Relaxed structures from a DFT study of these cases:
- an O vacancy with added F near the interface of amorphous HfO2 on amorphous In3GaZn2O8
- an O vacancy near the interface of amorphous HfO2 on amorphous In3GaZn2O8

They can include metastable forms and reference structures, such as a clean host or a free molecule. Learned potentials proposed many of the starting structures, and made any amorphous part.

A periodic cell (Ga10Hf40In30O159Zn20, charge +1, net moment 1 μB), relaxed in r2SCAN:
259
Lattice="11 0 0 0 11 0 0 0 26.6804" pbc="T T T"
O 4.309 5.749 0.301
In 1.706 9.285 0.288
O 5.067 10.988 0.485
Ga 0.817 4.097 0.73
O 3.467 8.276 0.7
O 10.469 5.391 0.859
In 9.609 1.837 0.96
Zn 5.058 1.867 1.067
O 0.391 7.786 1.109
O 6.968 5.302 1.41
Zn 6.887 7.407 1.409
O 7.389 9.661 1.463
O 8.837 7.349 1.556
In 9.613 9.384 1.808
O 0.54 2.63 1.883
O 0.698 10.211 1.923
O 1.916 5.053 1.981
In 4.836 9.521 1.983
In 1.824 0.974 2.1
In 3.654 6.496 2.106
In 8.858 5.271 2.312
Zn 7.222 0.382 2.361
O 3.547 2.173 2.389
Ga 0.728 6.474 2.402
O 9.226 0.396 2.477
O 6.384 2.24 2.522
Zn 5.93 4.102 2.476
O 9.102 3.201 2.738
O 5.374 7.611 2.739
O 3.122 10.42 2.966
Zn 3.01 3.797 3.315
O 2.121 7.343 3.284
O 4.583 5.017 3.461
O 10.504 5.887 3.643
O 5.781 10.683 3.572
Zn 4.29 0.907 3.791
In 1.559 9.241 3.78
O 10.278 9.071 3.899
Zn 7.746 2.421 3.965
In 10.952 3.444 3.963
O 0.692 1.304 4.213
O 7.877 5.617 4.215
In 9.966 0.12 4.528
In 5.762 6.573 4.656
In 9.239 7.365 4.687
O 1.842 3.869 4.838
O 8.016 0.672 4.947
O 7.272 8.078 4.892
O 3.515 1.399 5.434
In 6.648 9.926 5.365
O 9.768 3.661 5.648
O 7.039 3.079 5.664
O 3.861 6.882 5.741
Ga 8.064 4.647 5.837
O 1.88 9.169 5.844
In 1.546 1.387 6.188
In 2.605 5.241 6.228
O 6.297 5.473 6.346
O 4.745 9.714 6.382
O 10.735 0.104 6.521
O 9.881 7.987 6.562
Ga 3.408 8.427 6.611
Ga 4.243 0.446 6.834
Zn 5.477 3.573 6.833
In 7.633 1.434 6.956
Zn 0.309 9.215 6.972
O 7.482 10.36 7.242
O 5.565 1.561 7.414
O 8.787 5.357 7.43
O 0.984 5.563 7.444
O 3.796 4.165 7.502
In 10.526 4.016 7.676
O 2.718 0.422 7.843
O 0.841 2.341 7.945
Ga 9.119 7.099 7.936
O 9.064 2.325 8.114
Zn 6.449 6.034 8.146
O 2.986 8.1 8.441
In 10.34 0.602 8.567
O 6.362 4.057 8.787
O 7.525 7.577 8.768
O 0.529 9.754 8.885
Zn 1.359 6.651 8.992
In 7.039 9.693 9.131
O 10.369 7.029 9.294
Zn 5.398 1.291 9.399
Zn 2.12 2.065 9.378
In 2.64 9.989 9.417
In 4.363 4.436 9.53
O 7.257 1.158 9.742
O 4.897 10.375 9.656
In 8.012 3.336 9.786
O 10.023 4.259 9.818
O 5.323 6.393 9.771
O 9.082 10.027 9.764
O 4.004 2.443 9.923
O 2.687 5.61 10.175
Ga 10.521 8.78 10.268
O 10.445 1.217 10.535
In 3.696 7.41 10.532
O 1.309 7.863 10.733
O 2.306 0.504 10.761
Ga 9.781 5.911 10.815
In 6.969 7.045 11.048
O 1.662 2.992 11.186
O 7.988 5.25 11.225
O 6.593 9.078 11.169
In 8.544 0.568 11.262
O 9.145 7.656 11.361
In 10.623 3.052 11.621
Ga 5.1 10.103 11.612
O 3.489 9.097 11.684
Zn 0.751 0.369 11.85
O 8.508 2.684 11.801
In 3.558 1.926 11.955
In 2.089 4.831 12.06
O 10.859 9.655 12.079
O 4.066 4.038 12.175
O 10.911 5.244 12.177
O 5.417 0.883 12.31
O 5.348 6.72 12.557
In 1.387 8.273 12.785
Zn 8.091 4.213 12.944
O 8.038 10.703 13.047
In 9.161 8.819 13.102
O 10.84 1.501 13.186
Ga 5.015 5.079 13.306
O 2.263 6.412 13.495
O 2.65 0.949 13.603
O 5.21 9.819 13.686
O 1.283 3.852 13.929
O 6.44 4.059 13.88
O 10.689 7.509 13.939
Zn 5.832 7.988 13.957
O 7.714 7.831 14.123
Hf 6.367 0.391 14.202
Zn 3.355 10.256 14.275
O 9.339 4.569 14.379
Hf 0.13 5.586 14.365
Zn 9.789 0.77 14.711
Hf 1.242 2.014 14.682
O 2.212 8.698 14.73
O 4.369 5.222 15.101
O 5.214 1.956 15.321
O 8.085 0.431 15.401
Hf 3.1 6.881 15.412
O 0.457 10.922 15.393
Zn 8.486 6.795 15.455
O 10.525 2.446 15.743
O 4.87 7.898 15.669
Hf 5.911 3.901 15.823
O 1.55 5.698 16.003
O 2.591 2.41 16.232
O 7.217 5.426 16.174
O 3.078 10.611 16.243
O 5.846 10.674 16.151
O 7.563 2.78 16.348
O 10.069 5.963 16.263
Hf 9.274 3.907 16.394
Hf 1.287 9.666 16.631
Hf 4.275 0.996 16.855
O 7.594 7.817 17.06
Hf 5.783 8.864 17.164
Hf 7.795 0.905 17.312
O 2.466 7.768 17.322
O 10.756 8.275 17.383
O 0.007 4.111 17.689
Hf 0.622 6.416 17.706
O 9.444 10.631 17.674
Hf 1.853 3.318 17.86
O 5.601 4.314 17.994
Hf 7.023 5.966 18.119
O 8.512 4.605 18.235
O 5.939 1.288 18.276
O 9.222 2.019 18.296
O 5.285 7.304 18.427
Hf 8.984 8.755 18.36
O 1.296 10.639 18.434
O 4.454 9.895 18.454
O 7.184 9.96 18.5
O 3.456 2.049 18.572
O 2.156 5.101 18.75
O 0.931 2.05 19.091
Hf 10.47 0.517 19.227
O 8.224 7.105 19.443
Hf 3.549 8.12 19.357
Hf 5.25 2.93 19.488
Hf 9.939 3.646 19.479
O 10.635 5.899 19.514
O 1.472 7.699 19.745
Hf 2.502 0.694 20.007
O 9.977 9.432 20.005
Hf 5.881 10.613 20.009
O 6.904 2.75 20.442
O 4.569 1.08 20.636
O 3.606 6.558 20.641
O 9.844 1.897 20.716
Hf 1.483 5.745 20.655
O 2.727 9.726 20.685
O 8.7 4.549 20.758
O 5.071 9.007 20.881
O 0.67 0.167 20.97
O 0.459 3.959 20.998
O 4.364 3.786 21.087
Hf 9.247 6.401 21.119
Hf 0.702 9.07 21.194
O 7.327 10.717 21.321
O 2.329 1.942 21.63
O 0.07 6.988 21.884
Hf 0.338 2.123 22.083
Hf 7.485 3.626 22.11
O 8.027 7.678 22.08
O 6.366 5.326 22.31
Hf 4.343 5.565 22.281
O 2.208 5.639 22.533
Hf 4.15 2.172 22.641
Hf 3.892 9.167 22.588
Hf 8.216 9.598 22.635
O 1.962 8.575 22.794
O 10.229 9.431 22.776
O 4.202 0.069 23.063
O 8.762 5.36 23.087
O 6.184 2.396 23.203
O 8.907 2.639 23.273
O 4.8 7.418 23.26
O 4.007 4.05 23.595
O 0.619 0.678 23.713
O 0.452 3.254 23.786
Hf 7.214 6.678 23.808
Hf 1.309 6.896 23.832
O 7.258 8.735 24.217
O 8.628 10.973 24.209
O 3.214 1.851 24.522
Hf 9.742 4.194 24.531
Hf 7.521 1.722 24.679
Hf 10.498 10.26 24.696
O 3.741 9.226 24.817
O 6.123 0.228 24.896
O 10.884 5.926 24.871
O 5.71 5.792 24.951
O 2.791 6.317 24.999
O 0.577 8.513 25.227
Hf 4.115 0.138 25.256
Hf 1.177 1.885 25.284
O 8.018 3.556 25.447
O 8.346 6.365 25.478
Hf 3.853 4.312 25.585
Hf 4.453 7.405 25.605
Hf 7.259 9.923 26.081
O 10.84 0.562 26.196
O 10.581 3.111 26.162
O 9.267 9.179 26.197
O 5.28 3.133 26.317
O 2.148 3.532 26.256
Zn 6.738 4.716 26.284
Hf 9.997 7.133 26.346
O 2.38 0.33 26.477
O 6.059 8.27 26.493
O 7.933 0.986 26.603

A periodic cell (Ga10Hf40In30O159Zn20, charge +2), relaxed in r2SCAN:
259
Lattice="11 0 0 0 11 0 0 0 26.6804" pbc="T T T"
O 4.321 5.759 0.31
In 1.706 9.283 0.282
O 5.074 0 0.5
Ga 0.827 4.098 0.735
O 3.466 8.283 0.712
O 10.488 5.403 0.881
In 9.622 1.839 0.962
Zn 5.072 1.877 1.071
O 0.384 7.804 1.121
O 6.983 5.309 1.419
Zn 6.894 7.41 1.415
O 7.398 9.664 1.475
O 8.842 7.355 1.58
In 9.618 9.392 1.806
O 0.565 2.63 1.901
O 0.705 10.221 1.93
In 1.859 0.97 2.042
O 1.927 5.06 1.979
In 4.848 9.523 1.98
In 3.655 6.508 2.108
Zn 7.221 0.399 2.335
In 8.87 5.271 2.322
O 3.565 2.172 2.402
Ga 0.727 6.475 2.398
O 9.231 0.404 2.483
O 6.407 2.259 2.519
Zn 5.931 4.112 2.465
O 9.126 3.204 2.751
O 5.376 7.617 2.752
O 3.127 10.421 2.963
Zn 3.019 3.806 3.295
O 2.117 7.346 3.286
O 4.593 5.024 3.461
O 5.783 10.7 3.57
O 10.507 5.907 3.651
Zn 4.272 0.894 3.812
In 1.56 9.246 3.762
O 10.281 9.086 3.904
Zn 7.755 2.424 3.966
In 10.975 3.424 3.969
O 0.691 1.296 4.241
O 7.889 5.622 4.224
In 9.961 0.128 4.527
In 5.767 6.577 4.659
In 9.241 7.37 4.676
O 1.853 3.903 4.809
O 8.017 0.675 4.95
O 7.279 8.088 4.881
In 6.644 9.933 5.354
O 3.502 1.371 5.459
O 9.786 3.656 5.644
O 7.054 3.079 5.668
O 3.855 6.887 5.732
Ga 8.08 4.645 5.839
O 1.876 9.192 5.827
In 1.542 1.302 6.212
In 2.611 5.241 6.223
O 6.307 5.478 6.342
O 4.747 9.705 6.371
O 10.712 0.074 6.525
O 9.892 7.963 6.552
Ga 3.397 8.43 6.609
Zn 5.49 3.572 6.833
Ga 4.246 0.427 6.862
In 7.634 1.429 6.963
Zn 0.311 9.195 6.975
O 7.476 10.355 7.229
O 5.567 1.558 7.406
O 8.801 5.34 7.431
O 3.81 4.174 7.491
O 1.003 5.547 7.456
In 10.545 4.001 7.676
O 2.719 0.368 7.864
O 0.848 2.311 7.936
Ga 9.139 7.08 7.935
O 9.078 2.316 8.103
Zn 6.453 6.029 8.144
O 2.975 8.081 8.425
In 10.335 0.586 8.574
O 6.366 4.048 8.779
O 7.542 7.566 8.757
O 0.525 9.743 8.88
Zn 1.404 6.674 8.986
In 7.039 9.676 9.117
O 10.397 7.02 9.285
Zn 5.41 1.301 9.402
Zn 2.117 2.029 9.378
In 4.362 4.431 9.523
In 2.643 9.931 9.464
O 4.934 10.382 9.632
O 7.272 1.174 9.729
In 8.02 3.333 9.78
O 10.027 4.247 9.811
O 5.334 6.384 9.765
O 9.074 10.026 9.751
O 4 2.438 9.91
O 2.697 5.613 10.189
Ga 10.517 8.776 10.264
O 10.442 1.21 10.535
In 3.742 7.357 10.652
O 1.324 7.89 10.739
O 2.301 0.493 10.757
Ga 9.793 5.903 10.801
In 6.984 7.036 11.046
O 1.656 2.982 11.176
O 7.994 5.245 11.215
O 6.601 9.061 11.159
In 8.541 0.567 11.261
O 9.155 7.651 11.338
In 10.62 3.043 11.628
O 3.507 9.128 11.629
Ga 5.124 10.116 11.593
O 8.506 2.682 11.798
Zn 0.75 0.364 11.856
In 3.554 1.92 11.947
In 2.078 4.812 12.065
O 10.835 9.657 12.074
O 4.06 4.03 12.165
O 10.908 5.24 12.17
O 5.423 0.89 12.293
O 5.274 6.729 12.517
In 1.342 8.266 12.796
Zn 8.085 4.21 12.942
O 8.02 10.688 13.035
In 9.131 8.808 13.088
O 10.834 1.494 13.187
Ga 4.993 5.08 13.302
O 2.254 6.414 13.48
O 2.646 0.948 13.595
O 5.203 9.823 13.668
O 1.272 3.846 13.924
O 6.431 4.084 13.872
O 10.656 7.503 13.938
Zn 5.808 7.988 13.94
O 7.684 7.745 14.039
Hf 6.358 0.396 14.202
Zn 3.349 10.257 14.271
O 9.335 4.556 14.375
Hf 0.117 5.579 14.365
Zn 9.788 0.77 14.721
Hf 1.238 2.007 14.686
O 2.204 8.7 14.712
O 4.358 5.228 15.093
O 5.209 1.958 15.311
O 8.079 0.425 15.393
Zn 8.467 6.792 15.437
Hf 3.089 6.888 15.408
O 0.459 10.926 15.392
O 10.523 2.446 15.746
O 4.862 7.903 15.656
Hf 5.905 3.905 15.82
O 1.537 5.702 15.993
O 5.835 10.675 16.141
O 2.588 2.412 16.232
O 7.212 5.424 16.172
O 3.074 10.61 16.238
O 7.556 2.779 16.337
O 10.055 5.962 16.257
Hf 9.267 3.906 16.398
Hf 1.283 9.669 16.639
Hf 4.267 1 16.851
O 7.591 7.824 17.04
Hf 5.774 8.867 17.159
Hf 7.79 0.908 17.309
O 2.456 7.773 17.311
O 10.75 8.277 17.38
O 0.001 4.115 17.691
Hf 0.612 6.415 17.7
O 9.441 10.637 17.672
Hf 1.847 3.32 17.861
O 5.595 4.313 17.987
Hf 7.016 5.969 18.114
O 8.503 4.606 18.238
O 5.934 1.29 18.271
O 9.214 2.024 18.295
O 5.28 7.306 18.42
Hf 8.979 8.759 18.354
O 1.292 10.642 18.436
O 4.448 9.896 18.453
O 7.177 9.963 18.492
O 3.451 2.051 18.572
O 2.148 5.106 18.747
O 0.925 2.054 19.094
Hf 10.463 0.521 19.228
O 8.217 7.112 19.437
Hf 3.549 8.122 19.362
Hf 5.248 2.931 19.486
Hf 9.932 3.651 19.481
O 10.631 5.906 19.515
O 1.473 7.704 19.747
Hf 2.499 0.698 20.008
O 9.976 9.433 20.001
Hf 5.877 10.613 20.007
O 6.902 2.752 20.443
O 4.567 1.081 20.637
O 3.604 6.556 20.641
O 9.838 1.903 20.719
Hf 1.479 5.75 20.654
O 2.722 9.731 20.691
O 8.699 4.558 20.767
O 5.062 9.005 20.88
O 0.664 0.173 20.972
O 0.456 3.962 21
O 4.368 3.785 21.093
Hf 9.243 6.412 21.112
Hf 0.698 9.074 21.194
O 7.321 10.713 21.323
O 2.329 1.944 21.635
O 0.066 6.993 21.886
Hf 0.337 2.129 22.079
Hf 7.48 3.627 22.11
O 8.023 7.684 22.086
O 6.365 5.329 22.319
Hf 4.341 5.565 22.281
O 2.207 5.643 22.537
Hf 4.15 2.174 22.643
Hf 3.886 9.172 22.589
Hf 8.207 9.603 22.644
O 1.956 8.58 22.8
O 10.22 9.438 22.781
O 4.21 0.071 23.072
O 8.762 5.365 23.099
O 6.184 2.4 23.215
O 8.9 2.645 23.284
O 4.789 7.423 23.268
O 4.005 4.053 23.603
O 0.62 0.681 23.717
O 0.447 3.255 23.792
Hf 7.219 6.678 23.811
Hf 1.31 6.897 23.833
O 7.256 8.734 24.232
O 8.622 10.975 24.227
O 3.21 1.847 24.527
Hf 9.739 4.2 24.535
Hf 7.52 1.732 24.69
Hf 10.498 10.267 24.695
O 3.73 9.234 24.832
O 6.124 0.233 24.911
O 10.884 5.931 24.882
O 5.713 5.801 24.958
O 2.79 6.323 25.014
O 0.576 8.519 25.234
Hf 4.12 0.143 25.262
Hf 1.178 1.898 25.277
O 8.03 3.556 25.472
O 8.344 6.369 25.496
Hf 3.859 4.324 25.591
Hf 4.454 7.412 25.604
Hf 7.263 9.926 26.087
O 10.849 0.571 26.202
O 10.59 3.124 26.179
O 9.272 9.184 26.212
O 5.288 3.146 26.328
O 2.161 3.529 26.266
Zn 6.75 4.733 26.287
Hf 9.999 7.138 26.353
O 2.389 0.34 26.508
O 6.05 8.286 26.517
O 7.935 0.989 26.624

A periodic cell (Ga10Hf40In30O159Zn20, charge +2), relaxed in HSE06:
259
Lattice="11 0 0 0 11 0 0 0 26.6804" pbc="T T T"
O 4.317 5.809 0.307
In 1.701 9.274 0.275
O 5.052 0.032 0.513
Ga 0.82 4.098 0.744
O 3.472 8.318 0.699
O 10.485 5.408 0.886
In 9.637 1.837 0.965
Zn 5.077 1.898 1.1
O 0.393 7.808 1.106
O 7.021 5.328 1.416
Zn 6.894 7.423 1.411
O 7.408 9.692 1.463
O 8.848 7.382 1.559
In 9.61 9.413 1.799
O 0.591 2.607 1.896
O 0.697 10.233 1.908
In 1.894 0.964 1.953
O 1.929 5.088 1.951
In 4.839 9.547 1.975
In 3.659 6.543 2.103
In 8.89 5.289 2.34
Zn 7.213 0.407 2.356
O 3.563 2.17 2.425
Zn 5.95 4.142 2.449
Ga 0.73 6.488 2.393
O 9.228 0.419 2.484
O 6.445 2.291 2.512
O 5.372 7.649 2.745
O 9.17 3.225 2.766
O 3.105 10.429 2.934
O 2.118 7.385 3.249
Zn 3.021 3.839 3.258
O 4.605 5.056 3.43
O 10.49 5.989 3.639
O 5.755 10.714 3.574
In 1.533 9.267 3.724
Zn 4.208 0.875 3.847
O 10.258 9.112 3.892
Zn 7.774 2.447 3.97
In 10.996 3.375 3.998
O 7.897 5.636 4.231
O 0.649 1.3 4.309
In 9.936 0.128 4.533
O 1.847 3.997 4.747
In 5.756 6.59 4.656
In 9.224 7.399 4.668
O 8 0.674 4.946
O 7.263 8.105 4.867
In 6.616 9.936 5.348
O 3.448 1.322 5.507
O 9.805 3.687 5.646
O 7.077 3.092 5.679
O 3.824 6.898 5.697
Ga 8.095 4.659 5.842
O 1.845 9.254 5.78
In 2.594 5.25 6.216
In 1.51 1.154 6.259
O 6.316 5.503 6.33
O 4.727 9.703 6.352
O 10.653 0.026 6.542
O 9.894 7.912 6.551
Ga 3.354 8.448 6.56
Zn 5.508 3.587 6.836
Ga 4.238 0.407 6.904
In 7.62 1.425 6.955
Zn 0.296 9.165 6.977
O 7.431 10.362 7.225
O 5.558 1.563 7.395
O 3.829 4.221 7.469
O 8.801 5.305 7.457
O 1.025 5.49 7.499
In 10.559 3.961 7.676
O 2.725 0.297 7.92
O 0.837 2.247 7.936
Ga 9.164 7.032 7.945
O 9.073 2.289 8.085
Zn 6.438 6.026 8.143
O 2.886 8.083 8.333
In 10.301 0.565 8.583
O 6.356 4.061 8.792
O 7.559 7.543 8.753
O 0.482 9.734 8.885
Zn 1.461 6.689 8.988
In 7.035 9.639 9.102
O 10.421 7 9.297
Zn 5.416 1.31 9.398
Zn 2.126 1.946 9.372
In 4.338 4.436 9.491
In 2.613 9.82 9.516
O 5.01 10.382 9.619
O 7.275 1.25 9.754
In 8.02 3.335 9.767
O 10.02 4.22 9.805
O 5.316 6.386 9.783
O 9.034 10.028 9.759
O 3.993 2.449 9.909
O 2.713 5.619 10.251
Ga 10.5 8.771 10.264
O 10.422 1.183 10.54
O 1.345 7.956 10.745
O 2.311 0.437 10.764
Ga 9.805 5.878 10.795
In 3.804 7.249 10.901
In 7.004 7.011 10.996
O 1.646 2.94 11.176
O 8.006 5.242 11.213
O 6.614 9.013 11.166
In 8.516 0.58 11.259
O 9.164 7.633 11.324
In 10.616 3.015 11.608
O 3.564 9.122 11.587
Ga 5.163 10.111 11.564
Zn 0.738 0.347 11.85
O 8.522 2.689 11.799
In 3.551 1.89 11.932
In 2.066 4.751 12.086
O 10.801 9.644 12.084
O 4.036 3.988 12.213
O 10.912 5.213 12.162
O 5.42 0.874 12.286
O 5.268 6.684 12.54
In 1.274 8.234 12.806
Zn 8.073 4.195 12.945
O 8.003 10.686 13.02
In 9.092 8.799 13.055
O 10.847 1.489 13.19
Ga 4.97 5.035 13.336
O 2.291 6.418 13.433
O 2.659 0.951 13.594
O 5.208 9.82 13.668
O 1.27 3.842 13.934
O 6.427 4.074 13.893
O 10.622 7.471 13.918
Zn 5.814 7.987 13.938
O 7.686 7.765 14.063
Hf 6.356 0.389 14.199
Zn 3.345 10.245 14.259
O 9.323 4.552 14.383
Hf 0.098 5.554 14.356
Zn 9.798 0.779 14.739
Hf 1.245 1.99 14.684
O 2.185 8.693 14.681
O 4.353 5.218 15.117
O 5.215 1.954 15.335
O 8.075 0.438 15.384
Zn 8.463 6.789 15.448
Hf 3.08 6.893 15.393
O 0.475 10.936 15.406
O 10.533 2.455 15.744
O 4.854 7.897 15.653
Hf 5.909 3.902 15.846
O 1.526 5.714 15.962
O 5.844 10.673 16.146
O 2.584 2.393 16.241
O 7.208 5.422 16.188
O 3.085 10.592 16.234
O 10.057 5.952 16.252
O 7.558 2.779 16.352
Hf 9.271 3.902 16.405
Hf 1.294 9.667 16.649
Hf 4.268 0.988 16.857
O 7.591 7.82 17.054
Hf 5.773 8.86 17.155
Hf 7.787 0.907 17.305
O 2.432 7.773 17.28
O 10.745 8.276 17.382
O 0.006 4.116 17.692
Hf 0.613 6.412 17.681
O 9.43 10.64 17.68
Hf 1.849 3.314 17.86
O 5.607 4.311 18.006
Hf 7.025 5.969 18.126
O 8.516 4.612 18.237
O 5.935 1.284 18.28
O 9.222 2.025 18.291
O 5.286 7.309 18.421
Hf 8.98 8.763 18.361
O 1.293 10.649 18.436
O 4.455 9.889 18.451
O 7.171 9.958 18.489
O 3.457 2.056 18.573
O 2.144 5.109 18.73
O 0.933 2.056 19.098
Hf 10.467 0.527 19.226
O 8.226 7.115 19.443
Hf 3.576 8.123 19.393
Hf 5.252 2.925 19.501
Hf 9.937 3.654 19.481
O 10.644 5.918 19.513
O 1.504 7.713 19.758
Hf 2.497 0.709 20.015
O 9.988 9.443 19.997
Hf 5.872 10.61 19.998
O 6.903 2.749 20.454
O 4.566 1.081 20.634
Hf 1.49 5.759 20.645
O 3.618 6.534 20.637
O 9.847 1.911 20.713
O 2.723 9.747 20.7
O 8.695 4.561 20.757
O 5.044 9 20.871
O 0.667 0.184 20.968
O 0.458 3.972 20.993
O 4.384 3.781 21.113
Hf 9.257 6.408 21.11
Hf 0.706 9.083 21.192
O 7.31 10.683 21.317
O 2.334 1.951 21.64
O 0.08 7 21.879
Hf 0.341 2.142 22.074
Hf 7.484 3.636 22.113
O 8.043 7.678 22.09
O 6.369 5.337 22.33
Hf 4.343 5.569 22.297
O 2.212 5.651 22.531
Hf 3.885 9.189 22.598
Hf 8.216 9.597 22.64
Hf 4.157 2.182 22.654
O 1.962 8.587 22.798
O 10.229 9.443 22.778
O 4.225 0.085 23.078
O 8.771 5.363 23.084
O 6.193 2.405 23.221
O 8.901 2.656 23.284
O 4.783 7.436 23.259
O 4.014 4.058 23.621
O 0.616 0.698 23.706
O 0.433 3.265 23.793
Hf 7.234 6.676 23.807
Hf 1.315 6.904 23.825
O 7.272 8.73 24.227
O 8.629 10.969 24.215
O 3.208 1.845 24.532
Hf 9.729 4.222 24.546
Hf 7.54 1.732 24.679
Hf 10.509 10.277 24.686
O 3.74 9.252 24.819
O 6.134 0.244 24.927
O 10.898 5.942 24.884
O 5.72 5.83 24.962
O 2.805 6.338 25.001
O 0.588 8.535 25.227
Hf 4.129 0.154 25.267
Hf 1.171 1.921 25.26
O 8.015 3.562 25.452
O 8.373 6.345 25.474
Hf 3.843 4.365 25.604
Hf 4.466 7.438 25.601
Hf 7.288 9.935 26.079
O 10.856 0.59 26.183
O 10.581 3.134 26.187
O 9.29 9.194 26.204
O 2.149 3.543 26.26
Zn 6.746 4.737 26.29
O 5.254 3.209 26.388
Hf 10.003 7.144 26.361
O 2.384 0.332 26.502
O 6.059 8.313 26.51
O 7.968 0.999 26.603
